SrGeNb2O8 (C2/m)

SrGeNb2O8 was derived from SrGeV2O8 (C2/m; itself a constructed crystal) by replacing V by Nb.

r2SCAN: meta-GGA DFT (our DFT code), gave the structure
HSE06: hybrid DFT (our DFT code), at the r2SCAN geometry
PBEsol: plane-wave DFT (our DFT code), relaxed for itself
CHGNet 0.3.0: machine-learned potential, relaxed for itself

Computing times, on virtual CPUs of a shared AMD EPYC server
Method | k-points | One run
r2SCAN (our DFT code) | 5×5×4 | 75 s on 1 CPU
PBEsol (our DFT code) | 5×5×4 | 30 s on 1 CPU
mBEEF (VASP) | 5×5×4 | not given
HSE06 (our DFT code) | 3×3×2 | 47 s on 1 CPU
DSH (our DFT code) | 3×3×2 | 68 s on 1 CPU
CHGNet 0.3.0 | n/a | under 1 s on 1 CPU
One run is the wall time to compute the 12-atom cell from scratch, at fixed geometry with those k-points, plus any analysis of its bands, orbitals and charges, which differs between methods. One run of DSH (our DFT code) leaves out the run for its permittivity.

The crystal is monoclinic, C2/m (No. 12), with a = 8.682 Å, b = 5.801 Å, c = 7.147 Å, β = 91.4°. Its sites are O 4i (0.212, 0, 0.528), 4i (0.708, 0, 0.063), 8j (0.013, 0.228, 0.310); Nb 4i (0.634, 0, 0.292); Ge 2c (0, 0, 1/2); Sr 2a (0, 0, 0). Sr has 6 O at 2.58 Å; Nb has 4 O at 1.78 to 1.90 Å; Ge has 6 O at 1.85 to 1.90 Å.

Property | r2SCAN | HSE06 | PBEsol | CHGNet 0.3.0
Band gap (eV) | 4.42 | 5.52 | 3.84 | n/a
Formation energy (eV/atom) | −2.656 | n/a | −2.495 | n/a
Volume per atom (Å³) | 14.99 | n/a | 15.00 | 15.77
Mean static permittivity | 9.8 | n/a | 9.9 | n/a
Bulk modulus (GPa) | n/a | n/a | 50 | 46
Harmonic-mean hole mass (m_e) | 1.56 | n/a | 1.53 | n/a

In r2SCAN the gap is indirect; the valence edge is mainly O p. The hybrid DSH in our DFT code disagrees on the band gap, giving 7.35 eV. LDA in the program VASP has no result, as its relaxation didn't settle in 14 steps.

At 0 K, r2SCAN finds no imaginary vibration at the zone centre, though CHGNet 0.3.0 finds it unstable, with imaginary vibration at the zone centre (down to 53i cm⁻¹).